Relaxed structures: F-43m BeTe(100) on Fm-3m SrO(100)

4 cells of BeTe(100) on 5 of SrO(100), with [01-1] along [01-3]; the film is strained by +2.0% and +2.0% in the plane and −1.7% along its normal. The learned potential PET-MAD placed the film on the substrate, for up to three pairs of terminations. DFT then relaxed up to 6 Å on each side of the interface, with the rest of the substrate held and the rest of the film rigid, and the same atoms of each slab alone.

The interface (28 Be, 35 O, 35 Sr and 28 Te atoms), relaxed in r2SCAN+rVV10:
126
Lattice="3.6408 7.2816 0 -7.2816 3.6408 0 0 0 50.4" pbc="T T F"
Sr 0 0 7.594
Sr -3.641 3.641 7.594
Sr 0 3.641 7.594
Sr -3.641 7.282 7.594
Sr 0 7.282 7.594
O -1.821 1.816 7.665
O -5.462 5.457 7.665
O -1.822 5.457 7.665
O 1.819 5.457 7.665
O -1.822 9.098 7.665
O -0.001 0.001 10.146
Sr -1.82 1.822 10.144
O -3.642 3.642 10.146
O -0.001 3.642 10.146
Sr -5.461 5.463 10.144
Sr -1.82 5.463 10.144
Sr 1.821 5.463 10.144
O -3.642 7.283 10.146
O -0.001 7.283 10.146
Sr -1.82 9.104 10.144
Sr 0 0 12.726
O -1.82 1.82 12.726
Sr -3.641 3.641 12.726
Sr 0 3.641 12.726
O -5.461 5.461 12.726
O -1.82 5.461 12.726
O 1.82 5.461 12.726
Sr -3.641 7.282 12.726
Sr 0 7.282 12.726
O -1.82 9.102 12.726
O 0 0 15.3
Sr -1.82 1.82 15.3
O -3.641 3.641 15.3
O 0 3.641 15.3
Sr -5.461 5.461 15.3
Sr -1.82 5.461 15.3
Sr 1.82 5.461 15.3
O -3.641 7.282 15.3
O 0 7.282 15.3
Sr -1.82 9.102 15.3
Sr 0 0 17.875
O -1.82 1.82 17.875
Sr -3.641 3.641 17.875
Sr 0 3.641 17.875
O -5.461 5.461 17.875
O -1.82 5.461 17.875
O 1.82 5.461 17.875
Sr -3.641 7.282 17.875
Sr 0 7.282 17.875
O -1.82 9.102 17.875
Sr -1.816 1.82 20.442
O 0.031 3.606 20.449
Sr 1.826 5.447 20.404
Sr -1.821 5.475 20.403
O -0.027 7.318 20.449
O -7.203 3.645 20.491
O -3.715 3.637 20.489
Sr -5.464 5.471 20.463
O -3.638 7.282 20.476
Sr -1.814 9.094 20.457
O -1.819 5.446 22.738
O 1.821 5.48 22.74
O -1.816 1.821 22.823
Sr -3.497 3.664 23.1
Sr -0.101 3.757 23.071
Sr 0.105 7.17 23.063
Sr -3.632 7.282 23.149
Sr 3.5 7.257 23.109
O -5.457 5.517 23.454
O -1.81 9.054 23.458
Be -5.758 5.77 24.916
Be -1.498 8.804 24.919
Te 1.874 4.412 25.974
Te -1.835 6.522 25.976
Te -0.006 0.793 26.187
Te -3.604 2.865 26.183
Be 0.02 5.47 27.367
Be -1.805 1.831 27.522
Be -3.622 7.289 27.5
Be -5.443 3.65 27.604
Te -0.895 3.686 28.842
Te 0.932 7.255 28.842
Te -4.518 5.487 28.919
Te -2.727 9.093 28.919
Be 0.924 2.758 30.266
Be -2.704 4.563 30.278
Be 2.742 6.377 30.278
Be -0.886 8.182 30.266
Te 0.019 0.919 31.662
Te -3.622 2.74 31.662
Te 1.839 4.56 31.662
Te -1.801 6.38 31.662
Be -1.801 1.829 33.049
Be -5.442 3.65 33.049
Be 0.019 5.47 33.049
Be -3.622 7.291 33.049
Te -0.891 3.65 34.437
Te -4.532 5.47 34.437
Te 0.929 7.291 34.437
Te -2.712 9.111 34.437
Be 0.929 2.74 35.824
Be -2.712 4.56 35.824
Be 2.749 6.381 35.824
Be -0.891 8.201 35.824
Te 0.019 0.919 37.212
Te -3.622 2.74 37.212
Te 1.839 4.56 37.212
Te -1.801 6.38 37.212
Be -1.801 1.829 38.599
Be -5.442 3.65 38.599
Be 0.019 5.47 38.599
Be -3.622 7.291 38.599
Te -0.893 3.643 39.976
Te -4.528 5.478 39.978
Te 0.933 7.298 39.978
Te -2.714 9.104 39.976
Be 0.927 2.74 41.399
Be -2.713 4.561 41.397
Be 2.749 6.381 41.397
Be -0.893 8.201 41.399
Te 0.179 0.839 42.846
Be -1.804 1.839 42.785
Te -3.793 2.825 42.846
Te 1.669 4.645 42.846
Te -1.641 6.3 42.846
Be -3.624 7.3 42.785

The strained slab of F-43m BeTe(100) alone (28 Be and 28 Te atoms), relaxed in r2SCAN+rVV10:
56
Lattice="3.6408 7.2816 0 -7.2816 3.6408 0 0 0 30.24" pbc="T T F"
Te -0.036 0.746 6.703
Be 0.933 2.742 6.653
Te -3.532 2.843 6.691
Te 1.948 4.716 6.701
Te -1.827 6.254 6.691
Be -0.514 8.016 7.213
Be -1.769 1.883 8.138
Be -0.002 5.418 8.137
Be -5.397 3.635 8.152
Be -3.581 7.269 8.151
Te -0.866 3.641 9.6
Te -4.517 5.466 9.571
Te 0.916 7.3 9.561
Te -2.699 9.108 9.572
Be 0.953 2.73 10.957
Be -2.705 4.559 10.956
Be 2.786 6.364 10.969
Be -0.902 8.208 10.97
Te 0.021 0.92 12.347
Te -3.619 2.74 12.347
Te 1.842 4.56 12.347
Te -1.799 6.381 12.347
Be -1.799 1.83 13.735
Be -5.44 3.65 13.735
Be 0.021 5.471 13.735
Be -3.619 7.291 13.735
Te -0.889 3.65 15.122
Te -4.53 5.471 15.122
Te 0.932 7.291 15.122
Te -2.709 9.111 15.122
Be 0.932 2.74 16.509
Be -2.709 4.56 16.509
Be 2.752 6.381 16.509
Be -0.889 8.201 16.509
Te 0.021 0.92 17.897
Te -3.619 2.74 17.897
Te 1.842 4.56 17.897
Te -1.799 6.381 17.897
Be -1.799 1.83 19.285
Be -5.44 3.65 19.285
Be 0.021 5.471 19.285
Be -3.619 7.291 19.285
Te -0.891 3.644 20.662
Te -4.526 5.478 20.663
Te 0.935 7.298 20.663
Te -2.711 9.105 20.662
Be 0.929 2.74 22.084
Be -2.71 4.561 22.083
Be 2.751 6.381 22.083
Be -0.891 8.201 22.084
Te 0.182 0.839 23.532
Be -1.801 1.839 23.47
Te -3.79 2.825 23.531
Te 1.671 4.646 23.531
Te -1.639 6.3 23.532
Be -3.622 7.3 23.47

The interface (28 Be, 35 O, 35 Sr and 28 Te atoms), relaxed in r2SCAN+rVV10:
126
Lattice="3.6408 7.2816 0 -7.2816 3.6408 0 0 0 51.84" pbc="T T F"
Sr 0 0 6.741
Sr -3.641 3.641 6.741
Sr 0 3.641 6.741
Sr -3.641 7.282 6.741
Sr 0 7.282 6.741
O -1.821 1.816 6.812
O -5.462 5.457 6.812
O -1.822 5.457 6.812
O 1.819 5.457 6.812
O -1.822 9.098 6.812
O -0.001 0.001 9.293
Sr -1.82 1.822 9.291
O -3.642 3.642 9.293
O -0.001 3.642 9.293
Sr -5.461 5.463 9.291
Sr -1.82 5.463 9.291
Sr 1.821 5.463 9.291
O -3.642 7.283 9.293
O -0.001 7.283 9.293
Sr -1.82 9.104 9.291
Sr 0 0 11.873
O -1.82 1.82 11.873
Sr -3.641 3.641 11.873
Sr 0 3.641 11.873
O -5.461 5.461 11.873
O -1.82 5.461 11.873
O 1.82 5.461 11.873
Sr -3.641 7.282 11.873
Sr 0 7.282 11.873
O -1.82 9.102 11.873
O 0 0 14.447
Sr -1.82 1.82 14.447
O -3.641 3.641 14.447
O 0 3.641 14.447
Sr -5.461 5.461 14.447
Sr -1.82 5.461 14.447
Sr 1.82 5.461 14.447
O -3.641 7.282 14.447
O 0 7.282 14.447
Sr -1.82 9.102 14.447
Sr 0 0 17.022
O -1.82 1.82 17.022
Sr -3.641 3.641 17.022
Sr 0 3.641 17.022
O -5.461 5.461 17.022
O -1.82 5.461 17.022
O 1.82 5.461 17.022
Sr -3.641 7.282 17.022
Sr 0 7.282 17.022
O -1.82 9.102 17.022
Sr -1.818 1.815 19.598
O -3.635 3.64 19.608
O 0.003 3.639 19.625
Sr -5.465 5.459 19.59
Sr -1.809 5.457 19.593
Sr 1.819 5.457 19.6
O -3.64 7.279 19.618
O 0.006 7.278 19.625
Sr -1.816 9.1 19.591
O -3.644 10.913 19.625
O -1.813 1.807 22.079
Sr -3.638 3.659 22.129
O -5.462 5.444 22.058
O 1.82 5.446 22.096
O -1.81 5.463 22.073
Sr -3.624 7.257 22.134
O -1.821 9.097 22.064
Sr -0.003 3.62 22.174
Sr -0.009 7.292 22.171
Sr -3.625 10.911 22.157
Te 2.127 4.561 25.239
Te -3.415 2.239 25.303
Be -4.71 3.048 27.02
Be 0.787 4.968 27.034
Be -3.952 7.305 26.997
Be -2.037 1.758 27.053
Te -0.634 3.366 28.221
Te -4.303 5.174 28.178
Te 1.173 7.002 28.302
Te -2.49 8.803 28.264
Be 1.164 2.412 29.638
Be -2.465 4.298 29.623
Be 3.004 6.103 29.685
Be -0.673 7.885 29.677
Te -3.382 2.457 31.028
Te 2.077 4.252 31.037
Te 0.265 0.628 31.058
Te -1.569 6.078 31.054
Be -1.563 1.533 32.434
Be -5.203 3.353 32.434
Be 0.258 5.174 32.434
Be -3.383 6.994 32.434
Te -0.652 3.353 33.822
Te -4.293 5.174 33.822
Te 1.168 6.994 33.822
Te -2.473 8.814 33.822
Be 1.168 2.443 35.209
Be -2.473 4.263 35.209
Be 2.988 6.084 35.209
Be -0.652 7.904 35.209
Te 0.258 0.623 36.597
Te -3.383 2.443 36.597
Te 2.078 4.263 36.597
Te -1.563 6.084 36.597
Be -1.563 1.533 37.984
Be -5.203 3.353 37.984
Be 0.258 5.174 37.984
Be -3.383 6.994 37.984
Te -0.652 3.353 39.372
Te -4.293 5.174 39.372
Te 1.168 6.994 39.372
Te -2.473 8.814 39.372
Be 1.192 2.43 40.752
Be -2.502 4.276 40.753
Be 2.959 6.097 40.753
Be -0.628 7.891 40.752
Te 0.254 0.624 42.154
Te -3.387 2.444 42.156
Te 2.074 4.264 42.156
Te -1.567 6.085 42.154
Be -1.315 2.037 43.369
Be -5.462 2.85 43.369
Be 0 4.67 43.369
Be -3.136 7.498 43.369
Te -0.67 3.358 45.109
Te -2.491 8.82 45.109

The strained slab of F-43m BeTe(100) alone (28 Be and 28 Te atoms), relaxed in r2SCAN+rVV10:
56
Lattice="3.6408 7.2816 0 -7.2816 3.6408 0 0 0 33.6" pbc="T T F"
Te -3.376 2.432 6.878
Te 2.086 4.252 6.878
Be -2.049 1.77 8.603
Be -4.702 3.097 8.603
Be 0.76 4.917 8.603
Be -3.869 7.231 8.603
Te -0.645 3.343 9.838
Te -4.286 5.163 9.838
Te 1.176 6.984 9.838
Te -2.465 8.804 9.838
Be 1.163 2.409 11.25
Be -2.454 4.276 11.25
Be 3.007 6.096 11.25
Be -0.657 7.87 11.25
Te 0.264 0.612 12.642
Te -3.377 2.433 12.622
Te 2.084 4.253 12.622
Te -1.556 6.073 12.642
Be -1.557 1.521 14.018
Be -5.198 3.342 14.018
Be 0.264 5.162 14.018
Be -3.377 6.982 14.018
Te -0.647 3.341 15.405
Te -4.288 5.162 15.405
Te 1.174 6.982 15.405
Te -2.467 8.803 15.405
Be 1.174 2.431 16.793
Be -2.467 4.252 16.793
Be 2.994 6.072 16.793
Be -0.647 7.893 16.793
Te 0.264 0.611 18.18
Te -3.377 2.431 18.18
Te 2.084 4.252 18.18
Te -1.557 6.072 18.18
Be -1.557 1.521 19.568
Be -5.198 3.342 19.568
Be 0.264 5.162 19.568
Be -3.377 6.982 19.568
Te -0.647 3.341 20.956
Te -4.288 5.162 20.956
Te 1.174 6.982 20.956
Te -2.467 8.803 20.956
Be 1.198 2.418 22.335
Be -2.496 4.264 22.337
Be 2.965 6.085 22.337
Be -0.622 7.879 22.335
Te 0.26 0.612 23.738
Te -3.381 2.432 23.74
Te 2.08 4.253 23.74
Te -1.561 6.073 23.738
Be -1.31 2.025 24.953
Be -5.456 2.838 24.953
Be 0.005 4.658 24.953
Be -3.13 7.486 24.953
Te -0.665 3.347 26.692
Te -2.485 8.808 26.692
